Relaxed structures from a DFT study of Ga on Si's site in Si3N4 (P63/m)

They can include metastable forms and reference structures, such as a clean host or a free molecule. Learned potentials proposed many of the starting structures, and made any amorphous part.

A periodic cell (GaN96Si71, net moment 1 μB), relaxed in HSE06:
168
Lattice="0 -13.173 0 11.4082 -6.5865 0 -3.8027 6.5865 11.6245" pbc="T T T"
N 3.808 -2.197 0.636
Si 5.427 -14.685 0.739
Si 10.04 -14.333 0.737
N 5.202 -12.96 0.728
N 1.372 -11.202 0.731
N 8.974 -11.207 0.732
Si -0.212 -10.497 0.731
Si 7.392 -10.492 0.734
N 0.012 -8.783 0.732
N 7.602 -8.777 0.74
N 4.819 -8.749 0.726
Si 1.596 -8.106 0.723
Si 9.191 -8.109 0.737
Si 6.225 -7.737 0.727
N 1.396 -6.383 0.729
N 9.029 -6.386 0.733
N 5.178 -4.63 0.726
Si 3.599 -3.927 0.716
N 1.015 -2.181 0.721
Si 2.413 -1.154 0.715
N 8.674 -15.384 0.754
N 10.392 -17.584 2.186
Si 7.822 -15.848 2.188
N 6.235 -15.137 2.206
N 2.398 -13.383 2.168
N 10.006 -13.379 2.188
Si 5.183 -12.017 2.181
Si 2.214 -11.653 2.177
Si 9.816 -11.655 2.182
N 3.802 -10.975 2.186
N 6.585 -10.995 2.186
Si 4.016 -9.259 2.176
N 2.431 -8.553 2.171
N 10.034 -8.559 2.185
N 6.203 -6.791 2.181
Si 1.378 -5.427 2.177
Si 8.989 -5.43 2.181
Si 6.017 -5.069 2.182
N -0.001 -4.388 2.176
N 2.784 -4.404 2.169
N 7.606 -4.391 2.183
Si 0.21 -2.675 2.181
N 8.628 -15.349 3.644
Si 5.398 -14.687 3.642
Si 10.029 -14.329 3.641
N 5.208 -12.964 3.638
N 1.374 -11.209 3.63
N 8.981 -11.209 3.636
Si -0.207 -10.499 3.636
Si 7.395 -10.5 3.636
N 4.826 -8.761 3.625
N 7.609 -8.783 3.638
Si 1.597 -8.099 3.62
Si 9.199 -8.106 3.636
Si 6.229 -7.743 3.631
N 1.41 -6.375 3.626
N 9.019 -6.379 3.634
N 5.176 -4.619 3.631
Si 3.594 -3.912 3.625
N 1.022 -2.174 3.629
N 3.806 -2.195 3.603
Si 2.424 -1.155 3.626
N 0.004 -8.781 3.656
Si 5.184 -12.016 5.089
Si 2.215 -11.655 5.081
N 3.802 -10.977 5.088
N 6.59 -11.001 5.087
Si 4.02 -9.261 5.079
N 2.432 -8.55 5.058
N -1.403 -6.797 5.098
N 6.203 -6.791 5.083
Si 1.381 -5.43 5.084
Si 8.984 -5.429 5.084
Si -1.589 -5.066 5.088
Si 6.012 -5.068 5.085
N 0.001 -4.389 5.077
N 2.782 -4.404 5.076
N 7.604 -4.39 5.087
Si 0.214 -2.674 5.083
Si 7.814 -2.675 5.089
N -1.369 -1.967 5.085
N 6.229 -1.973 5.092
N 2.4 -0.205 5.077
N -1.018 2.182 5.092
N 8.62 -15.355 6.548
N 5.223 -12.972 6.538
N 1.375 -11.218 6.536
N 8.979 -11.202 6.536
Si -0.204 -10.514 6.545
Si 7.394 -10.497 6.538
N 4.871 -8.797 6.514
N 7.618 -8.784 6.54
Si 1.625 -8.099 6.524
Si 9.202 -8.107 6.536
Si 6.239 -7.747 6.532
N 1.401 -6.373 6.536
N 9.003 -6.384 6.531
N 5.171 -4.62 6.535
Si 3.59 -3.904 6.53
N 1.017 -2.163 6.533
N 3.799 -2.19 6.519
Si 5.388 -1.521 6.536
Si 2.421 -1.149 6.533
N 0.005 -8.784 6.627
Si -1.39 -7.741 6.552
N 2.502 -8.614 7.863
Si 5.202 -12.036 7.996
N 3.827 -11.003 7.996
N 6.597 -11.005 7.994
Si 4.049 -9.287 7.966
N -1.435 -6.783 7.996
N 6.191 -6.8 7.99
Si 1.374 -5.403 7.991
Si 5.995 -5.077 7.991
Si -1.591 -5.046 7.99
N -0.012 -4.365 7.965
N 2.78 -4.384 7.977
N 7.589 -4.398 7.991
Si 0.209 -2.659 7.987
Si 7.787 -2.684 7.987
N -1.374 -1.953 7.992
N 6.209 -1.986 7.988
N 2.397 -0.204 7.989
Si -2.45 1.14 7.986
Si 2.23 1.523 7.986
N -1.027 2.139 7.985
Si 7.394 -10.496 9.447
N -0.121 -8.834 9.445
N 4.829 -8.784 9.446
N 7.603 -8.783 9.447
Ga 1.685 -8.098 9.444
Si -1.485 -7.708 9.446
Si 6.216 -7.75 9.446
N 1.378 -6.266 9.444
N -2.425 -4.605 9.445
N 5.161 -4.628 9.446
Si 3.577 -3.911 9.444
N 1.015 -2.165 9.442
N 3.797 -2.196 9.444
Si -2.217 -1.52 9.442
Si 5.387 -1.533 9.448
Si 2.421 -1.152 9.443
N -2.415 0.203 9.443
N 5.238 0.19 9.448
N 1.38 1.967 9.444
Si -0.231 2.576 9.443
N -2.851 4.425 9.447
Si 5.202 -12.036 10.899
N 3.827 -11.004 10.897
N 6.596 -11.004 10.901
Si 4.049 -9.288 10.925
N -1.436 -6.783 10.895
N 6.191 -6.8 10.903
Si 1.374 -5.403 10.897
Si 5.995 -5.077 10.9
Si -1.592 -5.046 10.901
N -0.013 -4.365 10.923
N 2.78 -4.385 10.911
N 7.589 -4.398 10.898
Si 0.208 -2.659 10.898
Si 7.787 -2.684 10.907
N -1.375 -1.953 10.892
N 6.209 -1.986 10.909
N 2.397 -0.204 10.896
Si -2.45 1.14 10.9
Si 2.23 1.523 10.901
N -1.027 2.138 10.902
N 2.503 -8.613 11.025

A periodic cell (GaN96Si71, charge -1), relaxed in HSE06:
168
Lattice="0 -13.173 0 11.4082 -6.5865 0 -3.8027 6.5865 11.6245" pbc="T T T"
Si 5.416 -14.695 0.749
Si 10.038 -14.334 0.734
N 5.205 -12.962 0.732
N 1.374 -11.201 0.73
N 8.975 -11.205 0.731
Si -0.21 -10.499 0.728
Si 7.391 -10.492 0.733
N 0.011 -8.785 0.723
N 4.82 -8.751 0.723
N 7.602 -8.776 0.742
Si 1.595 -8.104 0.72
Si 9.192 -8.109 0.735
Si 6.224 -7.734 0.724
N 1.389 -6.384 0.731
N 9.025 -6.385 0.731
N 5.174 -4.629 0.729
Si 3.593 -3.913 0.72
N 1.018 -2.178 0.723
N 3.81 -2.197 0.739
Si 2.43 -1.157 0.719
N 8.672 -15.385 0.753
N 10.393 -17.589 2.182
Si 7.823 -15.846 2.19
N 6.243 -15.133 2.217
N 2.393 -13.379 2.177
N 10.001 -13.378 2.185
Si 5.181 -12.02 2.18
Si 2.212 -11.653 2.179
Si 9.816 -11.653 2.181
N 3.802 -10.974 2.188
N 6.585 -10.995 2.186
Si 4.017 -9.26 2.174
N 2.434 -8.551 2.167
N 10.035 -8.559 2.184
N 6.202 -6.789 2.181
Si 1.378 -5.429 2.178
Si 8.987 -5.43 2.179
Si 6.014 -5.065 2.179
N -0.002 -4.388 2.178
N 2.783 -4.411 2.177
N 7.606 -4.391 2.185
Si 0.215 -2.673 2.178
N 8.633 -15.352 3.646
Si 5.398 -14.689 3.649
Si 10.032 -14.328 3.639
N 5.208 -12.964 3.64
N 1.375 -11.203 3.632
N 8.98 -11.204 3.634
Si -0.209 -10.497 3.634
Si 7.395 -10.5 3.636
N 0.004 -8.781 3.623
N 4.83 -8.764 3.622
N 7.609 -8.783 3.638
Si 1.596 -8.101 3.616
Si 9.2 -8.106 3.635
Si 6.229 -7.741 3.63
N 1.404 -6.377 3.627
N 9.015 -6.381 3.631
N 5.175 -4.618 3.632
Si 3.591 -3.91 3.629
N 1.023 -2.173 3.63
N 3.806 -2.194 3.637
Si 2.427 -1.152 3.63
N 2.44 -8.545 5.048
Si 5.182 -12.015 5.09
Si 2.211 -11.65 5.086
N 3.802 -10.975 5.087
N 6.59 -11.002 5.087
Si 4.02 -9.259 5.078
N -1.409 -6.793 5.091
N 6.2 -6.791 5.083
Si 1.38 -5.433 5.087
Si 8.985 -5.43 5.083
Si -1.59 -5.068 5.088
Si 6.013 -5.066 5.085
N 0 -4.388 5.076
N 2.781 -4.406 5.08
N 7.604 -4.39 5.086
Si 0.215 -2.674 5.083
Si 7.82 -2.674 5.095
N -1.369 -1.966 5.084
N 6.233 -1.972 5.098
N 2.397 -0.202 5.081
N -1.018 2.173 5.084
N 8.625 -15.353 6.549
N 5.221 -12.971 6.539
N 1.372 -11.215 6.536
N 8.98 -11.201 6.536
Si -0.209 -10.5 6.543
Si 7.396 -10.499 6.54
N 0.007 -8.784 6.524
N 4.87 -8.797 6.514
N 7.617 -8.785 6.539
Si 1.613 -8.109 6.516
Si 9.201 -8.106 6.536
Si -1.372 -7.745 6.55
Si 6.236 -7.747 6.533
N 1.402 -6.375 6.534
N 8.996 -6.386 6.529
N 5.171 -4.619 6.535
Si 3.588 -3.904 6.533
N 1.016 -2.164 6.534
N 3.799 -2.189 6.529
Si 5.389 -1.522 6.541
Si 2.421 -1.147 6.538
N 2.491 -8.608 7.86
Si 5.195 -12.031 7.997
N 3.821 -11 7.995
N 6.596 -11.007 7.993
Si 4.032 -9.279 7.966
N -1.428 -6.79 7.994
N 6.188 -6.8 7.989
Si 1.375 -5.415 7.996
Si -1.59 -5.066 7.991
Si 6.001 -5.074 7.992
N -0.012 -4.37 7.965
N 2.779 -4.384 7.978
N 7.593 -4.397 7.989
Si 0.207 -2.666 7.987
Si 7.8 -2.679 7.994
N -1.374 -1.953 7.991
N 6.211 -1.986 7.99
N 2.394 -0.201 7.991
Si -2.436 1.147 7.985
Si 2.217 1.532 7.994
N -1.023 2.134 7.979
Si 7.398 -10.5 9.446
N -0.13 -8.841 9.444
N 4.823 -8.783 9.446
N 7.602 -8.784 9.444
Ga 1.607 -8.143 9.445
Si -1.412 -7.757 9.446
Si 6.211 -7.752 9.446
N 1.394 -6.275 9.445
N -2.423 -4.608 9.445
N 5.163 -4.626 9.445
Si 3.577 -3.912 9.445
N 1.014 -2.168 9.442
N 3.796 -2.195 9.447
Si -2.219 -1.516 9.441
Si 5.389 -1.532 9.449
Si 2.419 -1.15 9.444
N -2.418 0.204 9.442
N 5.234 0.191 9.447
N 1.37 1.972 9.445
Si -0.239 2.657 9.444
N -2.847 4.432 9.448
Si 5.195 -12.031 10.898
N 3.821 -11.001 10.899
N 6.596 -11.007 10.899
Si 4.032 -9.279 10.925
N -1.428 -6.789 10.898
N 6.187 -6.8 10.902
Si 1.375 -5.415 10.895
Si -1.59 -5.066 10.9
Si 6.001 -5.074 10.899
N -0.012 -4.37 10.924
N 2.779 -4.384 10.912
N 7.592 -4.396 10.9
Si 0.207 -2.666 10.896
Si 7.799 -2.678 10.901
N -1.374 -1.952 10.89
N 6.211 -1.986 10.91
N 2.395 -0.202 10.896
Si -2.436 1.147 10.9
Si 2.217 1.532 10.895
N -1.023 2.135 10.908
N 2.492 -8.609 11.03

A periodic cell (GaN96Si71, charge -1), relaxed in HSE06:
168
Lattice="0 -13.173 0 11.4082 -6.5865 0 -3.8027 6.5865 11.6245" pbc="T T T"
Si 5.416 -14.696 0.748
Si 10.039 -14.334 0.734
N 5.205 -12.962 0.731
N 1.374 -11.201 0.73
N 8.975 -11.205 0.73
Si -0.21 -10.499 0.728
Si 7.391 -10.492 0.732
N 0.011 -8.785 0.722
N 4.82 -8.751 0.722
N 7.603 -8.776 0.741
Si 1.595 -8.105 0.719
Si 9.193 -8.11 0.734
Si 6.224 -7.734 0.724
N 1.39 -6.385 0.73
N 9.026 -6.386 0.731
N 5.175 -4.629 0.728
Si 3.593 -3.913 0.719
N 1.019 -2.178 0.722
N 3.81 -2.197 0.738
Si 2.431 -1.158 0.718
N 8.673 -15.385 0.752
N 10.394 -17.589 2.181
Si 7.823 -15.847 2.189
N 6.244 -15.133 2.216
N 2.393 -13.379 2.176
N 10.001 -13.378 2.184
Si 5.182 -12.02 2.179
Si 2.212 -11.653 2.178
Si 9.816 -11.653 2.18
N 3.803 -10.975 2.187
N 6.585 -10.995 2.185
Si 4.017 -9.26 2.173
N 2.435 -8.551 2.165
N 10.036 -8.559 2.183
N 6.202 -6.79 2.18
Si 1.378 -5.429 2.177
Si 8.987 -5.431 2.178
Si 6.014 -5.065 2.178
N -0.002 -4.388 2.177
N 2.783 -4.411 2.176
N 7.606 -4.391 2.184
Si 0.215 -2.674 2.177
N 8.633 -15.352 3.645
Si 5.399 -14.689 3.648
Si 10.032 -14.328 3.638
N 5.208 -12.964 3.639
N 1.375 -11.204 3.631
N 8.981 -11.204 3.633
Si -0.209 -10.498 3.633
Si 7.395 -10.5 3.635
N 0.005 -8.782 3.622
N 4.831 -8.764 3.621
N 7.61 -8.783 3.637
Si 1.596 -8.102 3.614
Si 9.2 -8.106 3.634
Si 6.229 -7.741 3.629
N 1.405 -6.377 3.626
N 9.015 -6.382 3.63
N 5.175 -4.619 3.631
Si 3.591 -3.91 3.628
N 1.023 -2.173 3.629
N 3.807 -2.194 3.636
Si 2.427 -1.153 3.629
N 2.44 -8.545 5.047
Si 5.182 -12.016 5.089
Si 2.211 -11.651 5.085
N 3.803 -10.976 5.086
N 6.59 -11.002 5.086
Si 4.02 -9.259 5.077
N -1.409 -6.793 5.09
N 6.201 -6.791 5.082
Si 1.38 -5.433 5.086
Si 8.985 -5.431 5.082
Si -1.59 -5.068 5.087
Si 6.013 -5.067 5.084
N 0 -4.388 5.075
N 2.781 -4.406 5.079
N 7.604 -4.39 5.085
Si 0.215 -2.674 5.082
Si 7.82 -2.674 5.094
N -1.368 -1.966 5.083
N 6.234 -1.972 5.097
N 2.397 -0.203 5.08
N -1.018 2.173 5.083
N 8.625 -15.353 6.548
N 5.221 -12.971 6.538
N 1.372 -11.216 6.535
N 8.98 -11.201 6.535
Si -0.209 -10.5 6.542
Si 7.396 -10.499 6.539
N 0.007 -8.784 6.523
N 4.87 -8.798 6.513
N 7.617 -8.785 6.538
Si 1.613 -8.109 6.515
Si 9.201 -8.106 6.535
Si -1.372 -7.745 6.549
Si 6.236 -7.748 6.532
N 1.403 -6.375 6.533
N 8.997 -6.386 6.528
N 5.172 -4.619 6.534
Si 3.588 -3.904 6.532
N 1.017 -2.164 6.533
N 3.799 -2.189 6.528
Si 5.39 -1.522 6.54
Si 2.421 -1.147 6.537
N 2.492 -8.609 7.859
Si 5.195 -12.031 7.996
N 3.821 -11 7.994
N 6.596 -11.007 7.993
Si 4.032 -9.279 7.966
N -1.428 -6.79 7.993
N 6.188 -6.8 7.988
Si 1.376 -5.415 7.995
Si -1.59 -5.066 7.99
Si 6.002 -5.074 7.991
N -0.012 -4.371 7.964
N 2.779 -4.384 7.977
N 7.593 -4.397 7.988
Si 0.207 -2.666 7.986
Si 7.8 -2.679 7.993
N -1.374 -1.953 7.99
N 6.212 -1.986 7.989
N 2.395 -0.202 7.99
Si -2.436 1.147 7.984
Si 2.217 1.532 7.993
N -1.022 2.134 7.978
Si 7.399 -10.501 9.445
N -0.13 -8.842 9.443
N 4.823 -8.783 9.445
N 7.602 -8.784 9.443
Ga 1.607 -8.143 9.444
Si -1.412 -7.758 9.445
Si 6.211 -7.752 9.445
N 1.394 -6.275 9.444
N -2.422 -4.609 9.445
N 5.163 -4.626 9.444
Si 3.577 -3.912 9.444
N 1.015 -2.169 9.441
N 3.797 -2.195 9.446
Si -2.218 -1.516 9.44
Si 5.39 -1.532 9.448
Si 2.42 -1.15 9.443
N -2.418 0.204 9.442
N 5.234 0.191 9.446
N 1.37 1.972 9.444
Si -0.239 2.657 9.443
N -2.847 4.432 9.447
Si 5.196 -12.032 10.897
N 3.822 -11.001 10.898
N 6.596 -11.007 10.898
Si 4.032 -9.28 10.924
N -1.428 -6.79 10.897
N 6.187 -6.8 10.901
Si 1.375 -5.415 10.894
Si -1.59 -5.066 10.899
Si 6.002 -5.074 10.898
N -0.012 -4.371 10.923
N 2.779 -4.384 10.911
N 7.593 -4.397 10.899
Si 0.207 -2.666 10.895
Si 7.8 -2.679 10.901
N -1.374 -1.953 10.889
N 6.211 -1.986 10.909
N 2.395 -0.202 10.895
Si -2.436 1.147 10.899
Si 2.217 1.531 10.894
N -1.022 2.134 10.907
N 2.492 -8.609 11.029
